Relaxed surfaces of LuB2Pt6Ag2Na (R3m)

Miller indices refer to the conventional cell with roughly a = 5.5 Å, c = 22.6 Å. A slab's termination, or an adsorbate's site, needn't be the most stable one. Unless it was free, the lattice is the bulk crystal's, which may come from another functional.

A (0001) slab (4 Ag, 4 B, 2 Lu, 2 Na and 12 Pt atoms), relaxed in r2SCAN with the first 9 atoms held:
24
Lattice="5.44 0 0 -2.72 4.7112 0 0 0 28.4005" pbc="T T F"
Na 0 0 12.424
Ag 2.72 1.57 12.879
Ag 0 3.141 13.243
Pt 1.357 0.784 15.158
Pt 4.083 0.784 15.158
Pt 2.72 3.144 15.158
Lu 0 3.141 16.514
B 2.72 1.57 16.644
B 0 0 16.661
Pt 2.72 0 7.627
Pt -1.36 2.356 7.627
Pt 1.36 2.356 7.627
Lu 0 0 8.945
B 2.72 1.57 9.116
B 0 3.141 9.085
Pt -1.352 2.36 10.624
Pt 1.352 2.36 10.624
Pt 0 4.702 10.624
Pt 1.362 0.786 18.134
Pt 4.078 0.786 18.134
Pt 2.72 3.139 18.134
Na 0 3.141 19.978
Ag 0 0 20.493
Ag 2.72 1.57 20.493

A (0001) slab (8 Ag, 8 B, 4 Lu, 4 Na and 24 Pt atoms), relaxed in r2SCAN with the first 20 atoms held:
48
Lattice="5.44 0 0 0 9.4224 0 0 0 30.3153" pbc="T T F"
Pt 1.353 2.359 12.513
Pt 4.087 2.359 12.513
Pt 0 4.703 12.513
Pt 1.367 7.071 12.513
Pt 4.073 7.071 12.513
Pt 2.72 9.415 12.513
Na 0 0 14.339
Na 2.72 4.711 14.339
Ag 2.72 1.57 14.794
Ag 0 6.282 14.794
Ag 0 3.141 15.158
Ag 2.72 7.852 15.158
Pt 1.357 0.784 17.072
Pt 4.083 0.784 17.072
Pt 2.72 3.144 17.072
Pt 1.363 5.495 17.072
Pt 4.077 5.495 17.072
Pt 0 7.855 17.072
Lu 0 3.141 18.429
Lu 2.72 7.852 18.429
Ag 0 0.002 8.243
Pt 2.72 0.002 9.486
Pt 1.346 2.328 9.514
Pt 4.094 2.328 9.514
Pt 0 4.716 9.517
Pt 1.345 7.099 9.511
Pt 4.095 7.099 9.511
Lu 2.72 4.714 10.769
B 2.72 1.575 10.997
B 0 3.153 10.974
B 0 6.274 10.999
B 2.72 7.853 10.975
Lu 0 0 11.073
B 2.72 1.569 18.566
B 2.72 4.736 18.574
B 0 6.289 18.614
B 0 9.387 18.573
Pt 1.362 0.766 20.038
Pt 4.078 0.766 20.038
Pt 2.72 3.141 20.018
Pt 1.36 5.509 20.076
Pt 4.08 5.509 20.076
Pt 0 7.844 20.101
Na 0 3.309 21.88
Na 2.72 7.785 21.85
Ag 0 0.306 22.403
Ag 2.72 1.603 22.404
Ag 2.72 4.521 22.387

A (0001) slab with H added as an adsorbate (12 Ag, 12 B, 1 H, 6 Lu, 6 Na and 36 Pt atoms), relaxed in r2SCAN with the first 36 atoms held:
73
Lattice="0 9.4224 0 -8.1601 4.7112 0 0 0 28.4005" pbc="T T F"
Ag 0 0 6.657
Ag -2.72 1.57 6.657
Ag -2.72 4.711 6.657
Ag -5.44 6.282 6.657
Ag 0 6.282 6.657
Ag -5.44 9.422 6.657
Na -5.44 3.141 7.172
Na 0 3.141 7.172
Na -2.72 7.852 7.172
Pt -1.362 0.786 9.016
Pt -2.72 3.139 9.016
Pt -6.798 5.498 9.016
Pt -4.082 5.498 9.016
Pt -1.358 5.498 9.016
Pt -5.44 7.85 9.016
Pt 0 7.85 9.016
Pt -6.802 10.209 9.016
Pt -4.078 10.209 9.016
B 0 0 10.489
B -2.72 1.57 10.507
B -2.72 4.711 10.489
B -5.44 6.282 10.507
B 0 6.282 10.507
B -5.44 9.422 10.489
Lu -5.44 3.141 10.637
Lu 0 3.141 10.637
Lu -2.72 7.852 10.637
Pt -1.357 0.784 11.993
Pt -2.72 3.144 11.993
Pt -6.803 5.495 11.993
Pt -4.077 5.495 11.993
Pt -1.363 5.495 11.993
Pt -5.44 7.855 11.993
Pt 0 7.855 11.993
Pt -6.797 10.206 11.993
Pt -4.083 10.206 11.993
Ag -8.07 7.8 13.941
Ag -2.655 7.836 13.872
Ag -5.394 12.515 13.872
Ag -5.474 6.302 14.286
Ag -8.12 10.995 14.261
Ag -2.702 10.957 14.261
Na -2.685 4.691 14.733
Na -8.116 4.694 14.755
Na -5.403 9.393 14.755
Pt -1.324 2.344 16.507
Pt -5.353 4.652 16.5
Pt -3.986 7.021 16.5
Pt -1.3 7.065 16.524
Pt -8.132 9.397 16.507
Pt -2.667 9.381 16.529
Pt -4.048 11.727 16.524
Pt -6.738 11.752 16.529
Pt -6.744 7.035 16.678
B -0.015 3.15 18.026
B -5.3 6.201 18.006
B -8.11 10.973 18.044
B -2.678 10.959 18.044
B -5.383 3.109 18.073
B -2.664 7.819 18.073
Lu -2.667 4.681 18.195
Lu -5.366 9.42 18.226
Lu -8.121 14.071 18.226
Pt -1.318 2.325 19.513
Pt -5.378 4.673 19.525
Pt -6.743 7.034 19.495
Pt -4.016 7.032 19.525
Pt -1.306 7.038 19.541
Pt -8.113 9.401 19.513
Pt -2.667 9.391 19.542
Pt -6.746 11.748 19.542
Pt -4.028 11.746 19.541
H -6.756 7.041 21.075

A (0001) slab with H added as an adsorbate (12 Ag, 12 B, 1 H, 6 Lu, 6 Na and 36 Pt atoms), relaxed in r2SCAN with the first 36 atoms held:
73
Lattice="0 9.4224 0 -8.1601 4.7112 0 0 0 28.4005" pbc="T T F"
Ag 0 0 6.657
Ag -2.72 1.57 6.657
Ag -2.72 4.711 6.657
Ag -5.44 6.282 6.657
Ag 0 6.282 6.657
Ag -5.44 9.422 6.657
Na -5.44 3.141 7.172
Na 0 3.141 7.172
Na -2.72 7.852 7.172
Pt -1.362 0.786 9.016
Pt -2.72 3.139 9.016
Pt -6.798 5.498 9.016
Pt -4.082 5.498 9.016
Pt -1.358 5.498 9.016
Pt -5.44 7.85 9.016
Pt 0 7.85 9.016
Pt -6.802 10.209 9.016
Pt -4.078 10.209 9.016
B 0 0 10.489
B -2.72 1.57 10.507
B -2.72 4.711 10.489
B -5.44 6.282 10.507
B 0 6.282 10.507
B -5.44 9.422 10.489
Lu -5.44 3.141 10.637
Lu 0 3.141 10.637
Lu -2.72 7.852 10.637
Pt -1.357 0.784 11.993
Pt -2.72 3.144 11.993
Pt -6.803 5.495 11.993
Pt -4.077 5.495 11.993
Pt -1.363 5.495 11.993
Pt -5.44 7.855 11.993
Pt 0 7.855 11.993
Pt -6.797 10.206 11.993
Pt -4.083 10.206 11.993
Ag -0.019 3.132 13.874
Ag -5.462 3.154 13.934
Ag -2.722 7.873 13.874
Ag -2.729 1.575 14.264
Ag -5.45 6.256 14.27
Ag -8.142 11.014 14.27
Na -2.73 4.722 14.743
Na -5.455 9.425 14.743
Na -0.005 0.003 14.753
Pt -4.102 2.369 16.523
Pt -1.363 2.356 16.52
Pt -0.054 4.705 16.505
Pt -6.83 7.092 16.514
Pt -4.102 7.117 16.505
Pt -1.396 7.08 16.514
Pt -2.722 9.425 16.52
Pt -5.445 4.72 16.587
Pt -6.81 11.778 16.587
B -2.734 1.578 18.04
B -5.46 6.342 18.027
B -0.062 6.268 18.027
B -5.452 3.148 18.067
B -0.024 3.155 18.06
B -2.744 7.866 18.06
Lu -0.056 0.033 18.214
Lu -2.723 4.73 18.205
Lu -5.458 9.415 18.205
Pt -4.099 2.366 19.501
Pt -1.384 2.382 19.534
Pt -0.001 4.735 19.518
Pt -6.828 7.098 19.534
Pt -4.101 7.055 19.518
Pt -1.401 7.076 19.534
Pt -2.755 9.43 19.534
Pt -5.508 4.737 19.556
Pt -6.857 11.824 19.556
H -6.413 3.702 20.679

A (0001) slab with H added as an adsorbate (12 Ag, 12 B, 1 H, 6 Lu, 6 Na and 36 Pt atoms), relaxed in r2SCAN with the first 36 atoms held:
73
Lattice="0 9.4224 0 -8.1601 4.7112 0 0 0 28.4005" pbc="T T F"
Pt -4.08 2.356 6.377
Pt -1.36 2.356 6.377
Pt -5.44 4.711 6.377
Pt 0 4.711 6.377
Pt -6.8 7.067 6.377
Pt -4.08 7.067 6.377
Pt -1.36 7.067 6.377
Pt -2.72 9.422 6.377
Pt -6.8 11.778 6.377
Lu 0 0 7.695
Lu -2.72 4.711 7.695
Lu -5.44 9.422 7.695
B -5.44 3.141 7.835
B 0 3.141 7.835
B -2.72 7.852 7.835
B -2.72 1.57 7.866
B -5.44 6.282 7.866
B 0 6.282 7.866
Pt -4.088 2.36 9.374
Pt -1.352 2.36 9.374
Pt -5.44 4.702 9.374
Pt 0 4.702 9.374
Pt -6.808 7.072 9.374
Pt -4.072 7.072 9.374
Pt -1.368 7.072 9.374
Pt -2.72 9.413 9.374
Pt -6.792 11.783 9.374
Na 0 0 11.174
Na -2.72 4.711 11.174
Na -5.44 9.422 11.174
Ag -2.72 1.57 11.629
Ag -5.44 6.282 11.629
Ag 0 6.282 11.629
Ag -5.44 3.141 11.993
Ag 0 3.141 11.993
Ag -2.72 7.852 11.993
Pt -2.738 3.134 13.904
Pt -6.823 5.483 13.871
Pt -4.092 5.487 13.917
Pt -1.375 5.479 13.904
Pt -5.454 7.846 13.917
Pt -0.025 7.836 13.922
Pt -6.815 10.196 13.904
Pt -4.103 10.203 13.904
Pt -1.386 10.194 13.922
Lu -0.012 3.123 15.237
Lu -2.74 7.841 15.239
Lu -5.462 12.562 15.237
B -2.74 4.702 15.404
B -5.45 6.276 15.405
B -0.012 6.267 15.411
B -5.457 9.41 15.404
B -0.016 9.413 15.397
B -2.739 10.99 15.411
Pt -6.812 5.49 16.826
Pt -2.735 3.132 16.876
Pt -4.099 5.497 16.904
Pt -1.38 5.497 16.876
Pt -5.449 7.836 16.904
Pt -0.018 7.853 16.899
Pt -6.815 10.199 16.876
Pt -4.089 10.19 16.876
Pt -1.368 10.192 16.899
Na 0 3.103 18.718
Na -5.473 3.159 18.718
Na -2.738 7.842 18.688
Ag -2.69 4.683 19.237
Ag -8.078 4.759 19.249
Ag -0.02 6.211 19.231
Ag -5.449 9.463 19.237
Ag -2.791 11.01 19.231
Ag -5.556 6.215 19.263
H -6.832 5.478 20.384

A (0001) slab with S added as an adsorbate (12 Ag, 12 B, 6 Lu, 6 Na, 36 Pt and 1 S atoms), relaxed in r2SCAN with the first 36 atoms held:
73
Lattice="0 9.4224 0 -8.1601 4.7112 0 0 0 28.4005" pbc="T T F"
Ag 0 0 6.657
Ag -2.72 1.57 6.657
Ag -2.72 4.711 6.657
Ag -5.44 6.282 6.657
Ag 0 6.282 6.657
Ag -5.44 9.422 6.657
Na -5.44 3.141 7.172
Na 0 3.141 7.172
Na -2.72 7.852 7.172
Pt -1.362 0.786 9.016
Pt -2.72 3.139 9.016
Pt -6.798 5.498 9.016
Pt -4.082 5.498 9.016
Pt -1.358 5.498 9.016
Pt -5.44 7.85 9.016
Pt 0 7.85 9.016
Pt -6.802 10.209 9.016
Pt -4.078 10.209 9.016
B 0 0 10.489
B -2.72 1.57 10.507
B -2.72 4.711 10.489
B -5.44 6.282 10.507
B 0 6.282 10.507
B -5.44 9.422 10.489
Lu -5.44 3.141 10.637
Lu 0 3.141 10.637
Lu -2.72 7.852 10.637
Pt -1.357 0.784 11.993
Pt -2.72 3.144 11.993
Pt -6.803 5.495 11.993
Pt -4.077 5.495 11.993
Pt -1.363 5.495 11.993
Pt -5.44 7.855 11.993
Pt 0 7.855 11.993
Pt -6.797 10.206 11.993
Pt -4.083 10.206 11.993
Ag -5.44 3.141 13.837
Ag -2.72 7.852 13.837
Ag 0 3.141 13.996
Ag -2.675 1.596 14.268
Ag 0 6.23 14.268
Ag -5.485 6.308 14.268
Na -2.721 4.712 14.745
Na -5.439 9.423 14.745
Na 0 9.421 14.745
Pt -5.387 4.688 16.494
Pt -4.034 7.033 16.494
Pt -1.354 7.124 16.494
Pt -2.773 9.399 16.494
Pt -4.126 11.744 16.494
Pt -6.806 11.835 16.494
Pt -1.382 2.343 16.613
Pt 0 4.736 16.613
Pt -6.778 7.054 16.613
B 0 3.141 18.016
B -5.371 6.242 18.017
B 0 6.361 18.017
B -2.789 10.953 18.017
B -5.44 3.141 18.055
B -2.72 7.852 18.055
Lu -2.728 4.716 18.212
Lu -5.432 9.427 18.212
Lu 0 9.413 18.212
Pt -5.429 4.705 19.52
Pt -4.069 7.06 19.52
Pt -1.36 7.079 19.52
Pt -2.731 9.416 19.52
Pt -6.8 11.791 19.52
Pt -4.091 11.772 19.52
Pt -1.378 2.345 19.559
Pt 0 4.732 19.559
Pt -6.782 7.057 19.559
S 0 3.141 21.301

A (0001) slab with S added as an adsorbate (12 Ag, 12 B, 6 Lu, 6 Na, 36 Pt and 1 S atoms), relaxed in r2SCAN with the first 36 atoms held:
73
Lattice="0 9.4224 0 -8.1601 4.7112 0 0 0 28.4005" pbc="T T F"
Pt -4.08 2.356 6.377
Pt -1.36 2.356 6.377
Pt -5.44 4.711 6.377
Pt 0 4.711 6.377
Pt -6.8 7.067 6.377
Pt -4.08 7.067 6.377
Pt -1.36 7.067 6.377
Pt -2.72 9.422 6.377
Pt -6.8 11.778 6.377
Lu 0 0 7.695
Lu -2.72 4.711 7.695
Lu -5.44 9.422 7.695
B -5.44 3.141 7.835
B 0 3.141 7.835
B -2.72 7.852 7.835
B -2.72 1.57 7.866
B -5.44 6.282 7.866
B 0 6.282 7.866
Pt -4.088 2.36 9.374
Pt -1.352 2.36 9.374
Pt -5.44 4.702 9.374
Pt 0 4.702 9.374
Pt -6.808 7.072 9.374
Pt -4.072 7.072 9.374
Pt -1.368 7.072 9.374
Pt -2.72 9.413 9.374
Pt -6.792 11.783 9.374
Na 0 0 11.174
Na -2.72 4.711 11.174
Na -5.44 9.422 11.174
Ag -2.72 1.57 11.629
Ag -5.44 6.282 11.629
Ag 0 6.282 11.629
Ag -5.44 3.141 11.993
Ag 0 3.141 11.993
Ag -2.72 7.852 11.993
Pt -1.359 0.804 13.905
Pt -2.717 3.164 13.913
Pt -6.798 5.522 13.926
Pt -4.073 5.525 13.91
Pt -1.361 5.517 13.905
Pt -5.432 7.882 13.872
Pt -0.002 7.878 13.9
Pt -6.8 10.235 13.925
Pt -4.082 10.233 13.909
Lu -5.431 3.166 15.232
Lu -8.141 7.873 15.248
Lu -2.726 7.875 15.274
B -2.72 1.589 15.409
B -8.158 4.738 15.395
B -2.726 4.738 15.404
B -5.434 6.323 15.415
B -0.005 6.306 15.4
B -5.433 9.424 15.408
Pt -1.351 0.811 16.874
Pt -2.719 3.163 16.882
Pt -6.778 5.513 16.893
Pt -4.077 5.519 16.893
Pt -1.35 5.516 16.873
Pt -5.432 7.873 16.876
Pt -6.777 10.236 16.886
Pt -4.076 10.23 16.888
Pt -8.148 12.586 16.866
Na -5.425 3.168 18.68
Na -8.054 7.874 18.791
Na -2.854 7.877 18.937
Ag -2.654 1.637 19.229
Ag -2.657 4.691 19.23
Ag -0.021 6.345 19.22
Ag -0.015 9.408 19.224
Ag -5.488 6.252 19.265
Ag -5.492 9.509 19.254
S -4.91 7.89 20.904
